Relaxed surfaces of CdBeCuAlTe4 (I-4)

Miller indices refer to the conventional cell with roughly a = 6.0 Å, c = 12.0 Å. A slab's termination, or an adsorbate's site, needn't be the most stable one. Unless it was free, the lattice is the bulk crystal's, which may come from another functional.

A (110) slab (3 Al, 3 Be, 3 Cd, 3 Cu and 12 Te atoms), relaxed in r2SCAN+rVV10 with the first 8 atoms held:
24
Lattice="7.3208 0 0 -2.269 6.9603 0 0 0 25.3785" pbc="T T F"
Cd 0 0 11.523
Be 2.526 3.48 11.523
Te 2.444 5.93 11.49
Te 0.172 2.799 11.555
Te 3.763 2.622 13.457
Al 3.66 0 13.673
Cu -1.134 3.48 13.673
Te -1.07 6.05 13.888
Te 2.608 6.429 6.922
Te -0.162 2.525 7.171
Be 6.909 0.2 7.783
Cd 2.221 3.895 7.766
Te -1.004 6.13 9.138
Cu 1.531 6.869 9.229
Al 6.153 3.503 9.375
Te 3.731 2.511 9.625
Te -0.008 2.443 15.746
Te 2.72 6.23 15.813
Cd 2.636 3.398 15.94
Be -2.249 6.944 15.873
Cu 3.348 0.345 17.392
Al 5.822 3.725 17.42
Te -1.164 6.221 17.945
Te 3.745 2.62 18.411

A (110) slab (6 Al, 6 Be, 6 Cd, 6 Cu and 24 Te atoms), relaxed in r2SCAN+rVV10:
48
Lattice="8.6004 0 0 0 11.8494 0 0 0 27.2805" pbc="T T F"
Te 4.292 10.514 7.323
Te 2.304 3.874 7.922
Al 6.605 9.777 8.261
Cu 4.321 8.313 8.675
Cd 8.285 11.683 9.013
Be 4.255 0.21 9.223
Te 6.136 1.784 9.165
Te 6.631 7.276 9.159
Te 1.863 7.63 9.162
Cd 4.21 5.7 9.343
Te 2.135 1.511 9.473
Be 1.22 5.321 9.492
Cu 6.387 8.948 11.179
Te 4.293 10.537 11.239
Te 0.066 4.388 11.34
Al 2.124 9.001 11.429
Al 6.463 2.892 11.462
Cu 2.143 2.858 11.661
Te 8.549 10.464 11.667
Te 4.281 4.357 11.784
Te 2.355 7.414 13.505
Te 6.19 7.551 13.492
Be 4.328 5.956 13.613
Cd 8.53 6.025 13.608
Be 8.572 0.031 13.667
Cd 4.37 0.1 13.672
Te 1.945 1.49 13.776
Te 6.71 1.626 13.788
Te 0.019 10.282 15.497
Te 4.351 4.539 15.614
Cu 2.157 8.783 15.62
Al 6.437 8.816 15.819
Al 2.176 3.077 15.851
Te 4.234 10.313 15.941
Te 0.007 4.612 16.041
Cu 6.513 3.023 16.102
Te 2.165 7.436 17.808
Be 3.08 11.246 17.788
Cd 0.09 11.625 17.937
Te 6.27 1.352 18.122
Te 2.437 1.705 18.119
Be 0.045 6.134 18.058
Te 6.764 7.708 18.115
Cd 4.616 5.758 18.267
Cu 8.579 2.388 18.605
Al 6.295 3.852 19.02
Te 1.996 9.799 19.358
Te 0.008 4.589 19.958

A (102) slab (5 Al, 5 Be, 5 Cd, 5 Cu and 20 Te atoms), relaxed in r2SCAN+rVV10 with the first 8 atoms held:
40
Lattice="6.0814 0 0 0 16.9806 0 0 0 23.1142" pbc="T T F"
Te 1.65 4.077 11.434
Te 1.345 16.813 11.5
Al 3.041 1.846 11.573
Be 3.041 6.091 11.573
Cu 3.041 10.336 11.573
Cd 3.041 14.581 11.573
Te 1.696 8.137 11.68
Te 1.391 12.316 11.679
Te 1.236 4.235 6.957
Te 1.657 8.424 7.066
Te 1.484 12.388 7.274
Te 1.167 16.609 7.257
Cd 2.519 1.907 7.85
Al 2.572 6.16 7.893
Be 2.639 10.441 7.921
Cu 2.524 14.61 7.955
Cu 0.177 3.962 9.316
Te 4.655 14.736 9.304
Cd 0.016 8.278 9.413
Te 4.428 10.504 9.439
Al 0.025 12.567 9.403
Be 0.019 16.734 9.352
Te 4.743 1.841 9.524
Te 4.5 5.959 9.579
Te 4.738 10.369 13.538
Te 4.388 6.095 13.616
Be 6.066 12.402 13.711
Te 4.471 1.666 13.768
Al 0.013 8.086 13.751
Te 4.764 14.51 13.794
Cu 0.129 16.678 13.784
Cd 0.148 3.949 13.892
Cd 2.611 10.155 15.25
Al 2.59 14.655 15.158
Be 2.645 1.798 15.298
Cu 2.492 5.892 15.294
Te 1.254 12.548 15.821
Te 1.204 7.951 16.045
Te 1.503 16.789 15.988
Te 1.652 3.71 16.203

A (101) slab (6 Al, 6 Be, 6 Cd, 6 Cu and 24 Te atoms), relaxed in r2SCAN+rVV10 with the first 22 atoms held:
48
Lattice="7.3208 0 0 -2.269 11.064 0 0 0 30.6113" pbc="T T F"
Te 3.558 3.532 12.069
Te -1.237 9.064 12.069
Cu 1.134 2.825 12.6
Cu 3.66 8.357 12.6
Te -0.172 4.9 13.403
Te 2.354 10.432 13.403
Be 4.795 4.496 13.953
Be 0 10.028 13.953
Te 1.07 1.04 14.462
Te 3.596 6.572 14.462
Al 5.929 0.635 15.306
Al 1.134 6.167 15.306
Te 4.877 2.98 15.878
Te 0.082 8.512 15.878
Cd 2.269 2.307 16.658
Cd 4.795 7.839 16.658
Te 1.032 4.685 17.48
Te 3.558 10.217 17.48
Cu 5.929 3.978 18.011
Cu 1.134 9.51 18.011
Te 2.097 0.521 18.813
Te 4.623 6.053 18.813
Te 2.316 4.101 7.848
Te 4.956 9.421 7.812
Cu 3.329 1.965 8.354
Te 6.126 5.442 8.898
Be 3.051 9.041 9.026
Be 0.318 3.63 9.073
Te 1.33 10.735 9.057
Al -1.197 10.438 9.822
Al 3.744 4.985 9.87
Te 0.095 1.765 10.502
Te 2.606 7.286 10.531
Cd 4.755 1.15 11.218
Cd -0.09 6.662 11.182
Be 7.066 0.124 19.34
Be 2.304 5.594 19.406
Te 1.009 7.683 19.843
Te 5.832 2.175 19.876
Al 3.337 1.855 20.752
Al -1.441 7.202 20.823
Te 4.731 9.578 21.199
Te 2.413 4.198 21.389
Cd -0.344 3.98 21.652
Cd 1.919 9.439 21.732
Cu -0.773 10.642 22.406
Te 3.524 0.652 23.124
Te 5.884 6.028 23.06

A (121) slab (4 Al, 4 Be, 4 Cd, 4 Cu and 16 Te atoms), relaxed in r2SCAN+rVV10 with the first 12 atoms held:
32
Lattice="7.3208 0 0 0.2569 11.2913 0 0 0 24.8663" pbc="T T F"
Te 4.88 7.111 10.76
Be 2.526 6.493 11.049
Te 3.558 0.114 11.585
Cu 1.391 10.53 11.712
Te 2.608 4.241 12.012
Cd 7.321 3.275 12.375
Te 1.327 8.072 12.491
Al 6.186 7.312 13.038
Te 7.149 0.675 13.411
Be 4.795 0.057 13.7
Te 6.084 4.969 14.236
Cu 3.66 4.094 14.363
Te 3.814 9.562 6.989
Te 2.386 2.408 8.079
Al 1.848 8.861 8.32
Te 1.516 6.364 8.826
Be 0.438 1.606 8.998
Te 7.545 10.603 9.41
Cd 4.844 9.721 9.531
Cu 6.608 5.643 9.685
Te 6.106 3.168 9.818
Al 3.581 2.439 10.301
Te 4.99 9.048 14.61
Te 3.421 1.534 15.127
Cd 2.275 8.155 15.153
Al 0.948 0.804 15.783
Be 0.528 4.519 15.894
Cu 6.867 9.324 16.112
Te 2.584 5.547 16.324
Cd 4.68 3.403 16.726
Te 1.553 9.953 17.258
Te 7.305 2.752 17.405
